Relaxed point defects in NiOsSb4 (C2/m)

Each is one defect in a periodic cell, named by the atoms that it adds and removes. Nearby atoms may have rearranged, and its site needn't be the most stable one. Unless it was free, the lattice is the bulk crystal's, which may come from another functional.

One Ni vacancy (Ni7Os8Sb32), relaxed in r2SCAN+rVV10:
47
Lattice="-0.0152 -7.1367 -6.4751 0 14.2734 0 11.1237 0 -0.0185" pbc="T T T"
Ni 8.481 -3.579 -6.47
Ni 2.922 0 -6.465
Ni 8.481 3.579 -6.47
Sb 1.121 -5.546 -5.579
Sb 6.684 -5.248 -5.602
Sb 6.699 -1.908 -5.602
Sb 1.144 -1.697 -5.593
Sb 1.144 1.697 -5.593
Sb 6.699 1.908 -5.602
Sb 6.684 5.248 -5.602
Sb 1.121 5.546 -5.579
Sb 3.647 -3.575 -4.176
Sb 9.672 -3.576 -4.166
Sb 4.121 0 -4.204
Sb 9.218 0 -4.187
Sb 3.647 3.575 -4.176
Sb 9.672 3.576 -4.166
Sb 9.202 7.137 -4.179
Sb 4.12 7.137 -4.095
Os 5.55 -2.051 -3.251
Os 5.55 2.051 -3.251
Os 0.004 -1.501 -3.237
Os 0.004 1.501 -3.237
Os 5.568 5.065 -3.246
Os 11.114 5.64 -3.247
Os 11.114 8.634 -3.247
Os 5.568 9.208 -3.246
Sb 1.934 0 -2.352
Sb 7.028 0 -2.357
Sb 1.45 3.57 -2.344
Sb 7.465 3.551 -2.319
Sb 1.898 7.137 -2.286
Sb 7.004 7.137 -2.347
Sb 1.45 10.703 -2.344
Sb 7.465 10.722 -2.319
Sb 9.981 1.665 -0.911
Sb 4.389 1.858 -0.927
Sb 4.412 5.194 -0.895
Sb 9.978 5.461 -0.901
Sb 9.978 8.812 -0.901
Sb 4.412 9.079 -0.895
Sb 4.389 12.415 -0.927
Sb 9.981 12.608 -0.911
Ni 8.193 0 -0.039
Ni 2.622 3.503 -0.025
Ni 8.196 7.137 -0.035
Ni 2.622 10.77 -0.025

One Os vacancy (Ni8Os7Sb32), relaxed in r2SCAN+rVV10:
47
Lattice="-0.0152 -7.1367 -6.4751 0 14.2734 0 11.1237 0 -0.0185" pbc="T T T"
Ni 8.219 -7.117 -6.482
Ni 2.645 3.54 -6.464
Ni 2.894 7.129 -6.476
Ni 8.453 3.594 -6.433
Sb 1.178 -5.426 -5.638
Sb 6.661 -5.26 -5.604
Sb 6.685 -1.905 -5.599
Sb 1.132 -1.701 -5.599
Sb 1.122 1.648 -5.579
Sb 6.701 1.89 -5.589
Sb 6.699 5.29 -5.574
Sb 1.125 5.474 -5.582
Sb 9.572 -3.692 -4.214
Sb 3.656 -3.584 -4.2
Sb 9.241 -0.088 -4.171
Sb 3.667 3.574 -4.15
Sb 4.079 -0.021 -4.135
Sb 9.661 3.559 -4.144
Sb 4.044 7.175 -4.134
Sb 9.345 7.318 -4.135
Os 5.554 -2.077 -3.247
Os -0.008 -1.715 -3.238
Os -0.008 1.461 -3.238
Os 5.554 2.046 -3.247
Os 5.554 5.122 -3.247
Os -0.008 5.636 -3.238
Os 5.554 9.193 -3.247
Sb 7.03 -0.021 -2.358
Sb 7.065 7.175 -2.36
Sb 1.764 7.318 -2.359
Sb 1.867 -0.088 -2.323
Sb 1.447 3.559 -2.349
Sb 7.442 3.574 -2.343
Sb 1.537 10.582 -2.28
Sb 7.452 10.69 -2.294
Sb 9.986 1.648 -0.915
Sb 4.407 1.89 -0.904
Sb 4.41 5.29 -0.92
Sb 9.983 5.474 -0.912
Sb 9.93 8.848 -0.855
Sb 4.448 9.014 -0.89
Sb 4.424 12.369 -0.895
Sb 9.977 12.572 -0.895
Ni 2.656 3.594 -0.06
Ni 8.463 3.54 -0.029
Ni 8.214 7.129 -0.018
Ni 2.89 7.156 -0.012

One Sb vacancy (Ni8Os8Sb31), relaxed in r2SCAN+rVV10:
47
Lattice="-0.0152 -7.1367 -6.4751 0 14.2734 0 11.1237 0 -0.0185" pbc="T T T"
Ni 8.481 -3.562 -6.48
Ni 8.072 -0.08 -6.477
Ni 2.903 7.143 -6.462
Ni 2.922 -0.019 -6.442
Ni 8.375 3.667 -6.41
Sb 1.117 -5.456 -5.634
Sb 6.682 -5.237 -5.593
Sb 6.67 -1.957 -5.577
Sb 1.118 -1.683 -5.574
Sb 6.726 1.888 -5.599
Sb 6.656 5.309 -5.587
Sb 1.121 5.482 -5.584
Sb 1.313 1.687 -5.504
Sb 9.215 -0.029 -4.233
Sb 9.647 3.615 -4.19
Sb 9.202 7.14 -4.204
Sb 3.625 -3.575 -4.132
Sb 9.672 -3.609 -4.149
Sb 4.108 -0.006 -4.115
Sb 3.645 3.571 -4.138
Sb 4.09 7.148 -4.139
Os 0.066 8.589 -3.364
Os 11.109 -1.518 -3.254
Os 11.113 1.52 -3.328
Os 5.567 -2.093 -3.233
Os 5.558 2.063 -3.244
Os 5.554 5.092 -3.245
Os 11.113 5.661 -3.249
Os 5.549 9.192 -3.241
Sb 7.035 -0.007 -2.374
Sb 1.881 -0.016 -2.322
Sb 1.428 3.597 -2.332
Sb 7.477 3.579 -2.34
Sb 1.909 7.127 -2.297
Sb 7.036 7.15 -2.329
Sb 1.374 10.646 -2.311
Sb 7.484 10.652 -2.277
Sb 9.955 1.677 -0.956
Sb 4.423 1.9 -0.902
Sb 4.42 5.231 -0.9
Sb 9.961 5.595 -0.888
Sb 4.435 9.027 -0.891
Sb 4.408 12.381 -0.904
Sb 9.959 12.551 -0.9
Ni 8.187 0.014 -0.053
Ni 2.631 3.579 -0.018
Ni 2.633 10.716 -0.017
